Relaxed crystal structures

TlIn3S3 (Pnnm), relaxed in r2SCAN:
{"group": "Pnnm", "cell": {"a": 15.515, "b": 12.192, "c": 3.916}, "sites": [["In", "4g", 0.7099, 0.3359, 0], ["In", "4g", 0.8126, 0.5259, 0], ["In", "4g", 0.9653, 0.6437, 0], ["Tl", "4g", 0.4213, 0.3949, 0], ["S", "4g", 0.898, 0.8408, 0], ["S", "4g", 0.7646, 0.1398, 0], ["S", "4g", 0.4338, 0.157, 0]]}

TlInS2 (P63/mmc), relaxed in r2SCAN:
{"group": "P6_3/mmc", "cell": {"a": 3.867, "c": 29.919}, "sites": [["Tl", "2a", 0, 0, 0], ["Tl", "2c", "1/3", "2/3", 0.25], ["In", "4f", "1/3", "2/3", 0.6251], ["S", "4f", "1/3", "2/3", 0.077], ["S", "4e", 0, 0, 0.1731]]}

NaTl6In7S14 (R-3), relaxed in r2SCAN:
{"group": "R-3", "cell": {"a": 10.244, "c": 22.088}, "sites": [["In", "3a", 0, 0, 0], ["In", "18f", 0.2876, 0.8578, 0.0005], ["Na", "3b", 0, 0, 0.5], ["Tl", "18f", 0.2861, 0.8564, 0.5001], ["S", "6c", 0, 0, 0.2695], ["S", "18f", 0.2854, 0.8535, 0.2665], ["S", "18f", 0.7153, 0.142, 0.2695]]}

KTl6In7S14 (R-3), relaxed in r2SCAN:
{"group": "R-3", "cell": {"a": 10.251, "c": 22.338}, "sites": [["In", "3a", 0, 0, 0], ["In", "18f", 0.2865, 0.8577, 0.0001], ["K", "3b", 0, 0, 0.5], ["Tl", "18f", 0.2873, 0.8566, 0.5003], ["S", "6c", 0, 0, 0.2692], ["S", "18f", 0.2858, 0.8569, 0.2689], ["S", "18f", 0.7145, 0.1429, 0.2692]]}
